Relaxed structures: P63/mmc InGaO3(0001) on P-3m1 ZrSe2(0001)

4 cells of InGaO3(0001) on 3 of ZrSe2(0001), with [2-1-10] along [1-100]; the film is strained by −1.0% and −1.0% in the plane and +1.0% along its normal. The learned potential PET-MAD placed the film on the substrate, for up to three pairs of terminations. DFT then relaxed up to 6 Å on each side of the interface, with the rest of the substrate held and the rest of the film rigid, and the same atoms of each slab alone.

The interface (12 Ga, 12 In, 36 O, 24 Se and 12 Zr atoms), relaxed in r2SCAN+rVV10:
96
Lattice="0 6.5747 0 -5.6939 -3.2873 0 0 0 57.6" pbc="T T F"
Se -5.692 1.095 7.019
Se -1.897 1.095 7.019
Se -3.795 4.383 7.019
Zr -3.801 -0.009 8.581
Zr -1.903 3.279 8.581
Zr -0.005 6.566 8.581
Se -1.899 -1.095 10.139
Se -3.797 2.193 10.139
Se -0.002 2.193 10.139
Se -3.796 -2.192 13.157
Se -1.898 1.096 13.157
Se 0 4.383 13.157
Zr -3.796 0 14.725
Zr 0 0 14.725
Zr -1.898 3.287 14.725
Se -1.898 -1.096 16.293
Se -3.796 2.192 16.293
Se 0 2.192 16.293
Se -3.796 -2.192 19.35
Se -1.898 1.096 19.35
Se 0 4.383 19.35
Zr -3.796 0 20.917
Zr 0 0 20.917
Zr -1.898 3.287 20.917
Se -1.898 -1.096 22.485
Se -3.796 2.192 22.485
Se 0 2.192 22.485
Se -1.9 1.096 25.505
Se -3.799 4.379 25.503
Se -0.006 4.378 25.506
Zr -3.799 -0.011 27.062
Zr -0.007 -0.004 27.069
Zr -1.899 3.283 27.073
Se -3.804 2.188 28.605
Se -1.901 5.476 28.634
Se -5.693 -1.099 28.652
O -3.322 0.562 31.273
O -3.331 3.856 31.268
Ga -3.407 -1.08 31.986
Ga -3.421 2.21 31.976
O -4.015 -1.079 33.706
O -4.015 2.208 33.701
O -1.3 0.563 33.758
O -1.3 3.853 33.757
In -0.325 2.208 34.723
In -0.325 5.495 34.725
In -3.1 0.565 34.928
In -3.101 3.852 34.928
O -5.029 0.565 35.849
O -5.029 -2.723 35.85
O -2.178 -1.079 35.934
O -2.178 2.208 35.933
Ga -5.028 -2.722 37.857
Ga -2.181 -1.079 37.857
Ga -5.028 0.565 37.857
O -3.13 0.565 37.857
Ga -2.181 2.209 37.857
O -0.283 2.209 37.857
O -3.13 3.852 37.857
O -0.283 5.496 37.857
O -5.028 -2.721 39.823
O -2.181 -1.077 39.823
O -5.028 0.567 39.823
O -2.181 2.211 39.823
In -3.129 0.566 40.894
In -0.282 2.21 40.894
In -3.129 3.853 40.894
In -0.282 5.497 40.894
O -4.078 -1.079 41.965
O -1.231 0.565 41.965
O -4.078 2.209 41.965
O -1.231 3.852 41.965
Ga -4.078 -1.078 43.932
O -3.128 0.565 43.933
Ga -1.231 0.566 43.932
Ga -4.078 2.209 43.932
O -0.281 2.209 43.933
O -3.128 3.852 43.933
Ga -1.231 3.853 43.932
O -0.281 5.496 43.933
O -4.085 -1.079 45.939
O -1.227 0.565 45.858
O -4.085 2.208 45.939
O -1.227 3.852 45.858
In -0.314 2.208 46.877
In -0.314 5.495 46.877
In -3.083 0.565 47.051
In -3.083 3.852 47.051
O -2.122 -1.078 48.019
O -2.122 2.21 48.019
O -5.081 -2.722 48.09
O -5.081 0.566 48.09
Ga -5.533 -2.72 49.857
Ga -5.533 0.567 49.857
O -5.612 -1.076 50.576
O -5.612 2.211 50.576

The strained slab of P63/mmc InGaO3(0001) alone (12 Ga, 12 In and 36 O atoms), relaxed in r2SCAN+rVV10:
60
Lattice="0 6.5747 0 -5.6939 -3.2873 0 0 0 33.6" pbc="T T F"
O -3.455 0.565 7.141
O -3.455 3.852 7.141
Ga -3.525 -1.079 7.856
Ga -3.525 2.208 7.856
O -4.023 -1.078 9.607
O -4.023 2.209 9.608
O -1.292 0.566 9.671
O -1.292 3.853 9.671
In -0.326 2.209 10.643
In -0.326 5.497 10.643
In -3.097 0.565 10.826
In -3.097 3.853 10.826
O -5.021 -2.722 11.76
O -2.18 -1.078 11.841
O -5.021 0.566 11.76
O -2.18 2.209 11.841
Ga -5.02 -2.721 13.766
Ga -2.173 -1.078 13.766
Ga -5.02 0.566 13.766
O -3.122 0.566 13.766
Ga -2.173 2.21 13.766
O -0.275 2.209 13.766
O -3.122 3.853 13.766
O -0.275 5.497 13.766
O -5.02 -2.72 15.732
O -2.173 -1.076 15.732
O -5.02 0.568 15.732
O -2.173 2.211 15.732
In -3.121 0.567 16.803
In -0.274 2.211 16.803
In -3.121 3.854 16.803
In -0.274 5.498 16.803
O -4.07 -1.078 17.874
O -1.223 0.566 17.874
O -4.07 2.209 17.874
O -1.223 3.853 17.874
Ga -4.07 -1.077 19.841
O -3.12 0.566 19.842
Ga -1.223 0.567 19.841
Ga -4.07 2.21 19.841
O -0.273 2.21 19.842
O -3.12 3.853 19.842
Ga -1.223 3.854 19.841
O -0.273 5.497 19.842
O -4.077 -1.079 21.848
O -1.219 0.565 21.767
O -4.077 2.209 21.848
O -1.219 3.853 21.767
In -0.306 2.209 22.786
In -0.306 5.496 22.786
In -3.075 0.566 22.96
In -3.075 3.853 22.96
O -2.114 -1.077 23.928
O -2.114 2.211 23.928
O -5.073 -2.721 23.999
O -5.073 0.567 23.999
Ga -5.525 -2.719 25.766
Ga -5.525 0.568 25.766
O -5.604 -1.075 26.485
O -5.604 2.212 26.485
